Relaxed surfaces of RuIr2Zn9 (P63/mmc)

Miller indices refer to the conventional cell with roughly a = 5.3 Å, c = 13.1 Å. A slab's termination, or an adsorbate's site, needn't be the most stable one. Unless it was free, the lattice is the bulk crystal's, which may come from another functional.

A (0001) slab (4 Ir, 2 Ru and 18 Zn atoms), relaxed in r2SCAN:
24
Lattice="5.3453 0 0 -2.6726 4.6291 0 0 0 25.4624" pbc="T T F"
Zn 0 1.564 7.138
Zn -1.318 3.847 7.138
Zn 1.318 3.847 7.138
Ir 2.673 1.543 7.445
Ru 0 0 9.298
Zn 2.673 0.018 9.493
Zn 1.351 2.306 9.493
Zn 3.994 2.306 9.493
Zn 0 1.505 11.569
Zn -1.369 3.876 11.569
Zn 1.369 3.876 11.569
Ir 2.673 1.543 11.791
Ir 0 3.086 13.671
Zn 1.304 0.753 13.893
Zn 4.042 0.753 13.893
Zn 2.673 3.124 13.893
Zn -1.321 2.323 15.97
Zn 1.321 2.323 15.97
Zn 0 4.612 15.97
Ru 0 0 16.165
Ir 0 3.086 18.017
Zn 1.355 0.782 18.325
Zn 3.99 0.782 18.325
Zn 2.673 3.065 18.325

A (10-10) slab (12 Ir, 6 Ru and 54 Zn atoms), relaxed in r2SCAN:
72
Lattice="5.3453 0 0 0 13.1238 0 0 0 28.2706" pbc="T T F"
Zn 1.219 9.843 7.382
Zn 4.126 9.843 7.382
Zn 2.673 7.664 7.909
Zn 2.673 12.022 7.909
Ir 0 7.687 8.302
Ir 0 11.999 8.302
Zn 1.361 1.121 8.53
Zn 3.984 1.121 8.53
Zn 1.361 5.441 8.53
Zn 3.984 5.441 8.53
Zn 0 3.281 9.251
Ru 2.673 3.281 9.438
Ru 2.673 9.843 9.542
Zn 0 9.843 9.751
Zn 1.393 7.672 10.427
Zn 3.952 7.672 10.427
Zn 1.393 12.013 10.427
Zn 3.952 12.013 10.427
Ir 0 1.069 10.899
Ir 0 5.493 10.899
Zn 2.673 1.125 10.96
Zn 2.673 5.437 10.96
Zn 1.279 3.281 11.661
Zn 4.066 3.281 11.661
Zn 1.394 9.843 11.958
Zn 3.951 9.843 11.958
Ir 2.673 7.601 12.746
Zn 0 7.652 12.672
Zn 0 12.034 12.672
Ir 2.673 12.084 12.746
Zn 1.311 1.138 13.25
Zn 4.034 1.138 13.25
Zn 1.311 5.424 13.25
Zn 4.034 5.424 13.25
Zn 2.673 3.281 14.04
Ru 0 3.281 14.066
Ru 0 9.843 14.204
Zn 2.673 9.843 14.231
Zn 1.311 7.7 15.02
Zn 4.034 7.7 15.02
Zn 1.311 11.985 15.02
Zn 4.034 11.985 15.02
Ir 2.673 1.039 15.525
Ir 2.673 5.523 15.525
Zn 0 1.09 15.599
Zn 0 5.472 15.599
Zn 1.394 3.281 16.312
Zn 3.951 3.281 16.312
Zn 1.279 9.843 16.609
Zn 4.066 9.843 16.609
Zn 2.673 7.687 17.31
Zn 2.673 11.999 17.31
Ir 0 7.631 17.371
Ir 0 12.055 17.371
Zn 1.393 1.11 17.844
Zn 3.952 1.11 17.844
Zn 1.393 5.452 17.844
Zn 3.952 5.452 17.844
Zn 0 3.281 18.52
Ru 2.673 3.281 18.729
Ru 2.673 9.843 18.832
Zn 0 9.843 19.02
Zn 1.361 7.683 19.741
Zn 3.984 7.683 19.741
Zn 1.361 12.002 19.741
Zn 3.984 12.002 19.741
Ir 0 1.125 19.969
Ir 0 5.437 19.969
Zn 2.673 1.102 20.361
Zn 2.673 5.46 20.361
Zn 1.219 3.281 20.889
Zn 4.126 3.281 20.889

A (10-11) slab (12 Ir, 6 Ru and 54 Zn atoms), relaxed in r2SCAN:
72
Lattice="5.3453 0 0 2.6726 13.9163 0 0 0 28.2218" pbc="T T F"
Zn 1.39 0.024 7.56
Zn 3.955 0.025 7.561
Zn 5.345 1.875 8.515
Zn 1.363 4.061 8.466
Zn 3.982 4.061 8.466
Zn 2.672 6.285 8.599
Ru 2.672 1.863 8.711
Zn 4.119 8.428 8.745
Zn 6.571 8.428 8.747
Ir 5.345 6.161 8.985
Zn 5.345 12.358 9.105
Ir 2.673 12.975 9.415
Zn 2.672 10.398 9.781
Ir 5.344 10.13 10.285
Zn 1.317 0.863 10.69
Zn 4.028 0.863 10.69
Ir 5.346 3.257 10.754
Ru 2.674 7.839 10.823
Zn 2.673 3.208 10.852
Zn 1.395 5.472 11.015
Zn 3.951 5.471 11.016
Zn 5.346 7.682 11.069
Zn 4.016 12.088 11.451
Zn 6.674 12.088 11.45
Zn 3.957 9.497 12.379
Zn 6.734 9.497 12.378
Zn 2.673 0.024 12.901
Zn 1.287 2.305 12.905
Zn 4.058 2.305 12.905
Ru 2.672 13.858 12.85
Zn 5.345 4.665 13.123
Ir 2.673 4.533 13.178
Zn 1.396 6.927 13.165
Zn 3.949 6.927 13.165
Ir 5.345 11.355 13.61
Zn 2.672 11.374 13.703
Zn 5.345 8.76 14.519
Ir 2.673 8.779 14.612
Ir 2.673 1.685 15.044
Zn 5.345 1.552 15.099
Zn 4.069 13.206 15.057
Zn 6.622 13.206 15.057
Zn 1.287 3.912 15.317
Zn 4.058 3.912 15.317
Zn 2.673 6.193 15.321
Ru 5.345 6.276 15.372
Zn 4.06 10.636 15.842
Zn 6.63 10.636 15.844
Zn 4.002 8.045 16.771
Zn 6.689 8.045 16.772
Zn 1.394 0.746 17.206
Zn 3.951 0.745 17.206
Zn 2.672 12.451 17.153
Zn 2.672 3.01 17.37
Ru 5.344 12.295 17.398
Ir 5.345 2.96 17.468
Zn 1.317 5.354 17.532
Zn 4.028 5.354 17.532
Ir 2.674 10.003 17.937
Zn 5.346 9.735 18.441
Ir 5.345 7.158 18.806
Zn 2.673 7.775 19.117
Ir 5.346 0.056 19.237
Ru 2.673 4.354 19.511
Zn 3.898 11.705 19.477
Zn 6.792 11.705 19.475
Zn 5.345 13.848 19.623
Zn 5.346 4.342 19.707
Zn 1.363 2.156 19.756
Zn 3.982 2.156 19.756
Zn 1.391 6.192 20.661
Zn 3.955 6.193 20.661

A (20-21) slab (20 Ir, 10 Ru and 90 Zn atoms), relaxed in r2SCAN with the first 48 atoms held:
120
Lattice="5.3453 0 0 2.6726 26.6527 0 0 0 26.9419" pbc="T T F"
Zn 5.345 21.82 11.725
Zn 1.368 8.484 11.78
Zn 3.977 8.484 11.78
Ir 5.345 12.877 11.752
Zn 2.673 12.955 11.759
Ru 2.673 21.814 11.761
Zn 4.003 26.279 11.769
Zn 6.687 26.279 11.769
Ir 2.673 6.147 12.132
Zn 4.003 19.55 12.142
Zn 6.687 19.55 12.142
Zn 5.345 6.222 12.152
Zn 1.331 3.886 12.52
Zn 4.014 3.886 12.52
Zn 2.673 17.214 12.511
Ir 5.345 17.29 12.53
Zn 2.673 1.617 12.937
Ru 5.345 1.623 12.901
Zn 5.345 10.482 12.903
Ir 2.673 10.559 12.91
Zn 4.041 14.953 12.883
Zn 6.65 14.953 12.883
Zn 4.003 23.81 12.894
Zn 6.687 23.81 12.894
Zn 2.673 8.092 14.004
Ru 5.345 8.085 14.041
Zn 1.331 12.551 14.048
Zn 4.014 12.551 14.048
Ir 5.345 25.802 14.032
Zn 2.673 25.879 14.039
Zn 3.977 21.408 14.059
Zn 6.714 21.408 14.059
Zn 1.331 5.822 14.422
Zn 4.014 5.822 14.422
Ir 2.673 19.071 14.411
Zn 5.345 19.147 14.431
Zn 5.345 3.486 14.79
Ir 2.673 3.561 14.81
Zn 4.014 16.811 14.799
Zn 6.676 16.811 14.799
Zn 1.368 1.224 15.162
Zn 3.977 1.224 15.162
Zn 1.331 10.082 15.173
Zn 4.014 10.082 15.173
Zn 2.673 14.541 15.217
Ru 5.345 14.547 15.18
Zn 5.345 23.406 15.182
Ir 2.673 23.484 15.19
Zn 1.233 9.446 7.297
Zn 4.112 9.446 7.298
Zn 2.673 7.216 7.426
Zn 1.37 0.787 7.564
Zn 3.975 0.787 7.564
Zn 1.356 4.953 7.753
Zn 3.989 4.953 7.753
Ir 5.345 7.176 7.8
Zn 5.345 2.792 8.178
Zn 2.673 11.465 8.246
Ru 2.673 2.784 8.377
Ir 5.346 11.358 8.603
Zn 1.354 13.479 9.359
Zn 3.991 13.479 9.359
Zn 5.345 26.302 9.424
Ru 2.672 8.978 9.45
Zn 4.09 22.125 9.514
Zn 6.601 22.125 9.514
Ir 5.345 0.106 9.573
Zn 5.345 8.964 9.624
Zn 2.673 19.9 9.711
Zn 1.367 6.679 9.895
Zn 3.978 6.679 9.895
Ir 5.345 19.862 10.03
Zn 3.988 17.607 10.086
Zn 6.702 17.607 10.085
Ir 5.345 4.423 10.212
Zn 2.673 4.409 10.251
Zn 2.673 24.265 10.294
Zn 1.316 2.092 10.539
Zn 4.029 2.092 10.539
Zn 5.345 15.39 10.533
Zn 1.384 10.94 10.676
Zn 3.961 10.94 10.676
Ru 2.672 15.368 10.68
Ir 5.346 24.139 10.708
Ir 2.672 12.222 16.234
Ru 5.346 20.993 16.262
Zn 4.057 25.421 16.266
Zn 6.634 25.421 16.266
Zn 1.316 7.616 16.403
Zn 4.029 7.616 16.403
Zn 2.673 20.971 16.409
Zn 5.345 12.096 16.648
Zn 2.673 5.299 16.691
Ir 5.345 5.285 16.73
Ir 2.673 16.499 16.912
Zn 4.03 18.754 16.856
Zn 6.661 18.754 16.856
Zn 1.367 3.03 17.047
Zn 3.978 3.03 17.047
Zn 5.345 16.462 17.231
Zn 5.346 0.745 17.318
Ir 5.346 9.603 17.369
Zn 3.928 14.236 17.428
Zn 6.762 14.236 17.428
Ru 2.673 0.73 17.492
Zn 2.673 10.059 17.518
Zn 4.027 22.882 17.582
Zn 6.663 22.882 17.583
Ir 2.672 25.003 18.339
Ru 2.673 6.924 18.565
Zn 5.345 24.896 18.696
Zn 5.345 6.917 18.764
Ir 5.345 2.532 19.142
Zn 1.356 4.755 19.189
Zn 3.99 4.755 19.189
Zn 1.371 8.921 19.378
Zn 3.975 8.921 19.378
Zn 2.673 2.492 19.515
Zn 1.233 0.262 19.644
Zn 4.112 0.262 19.644
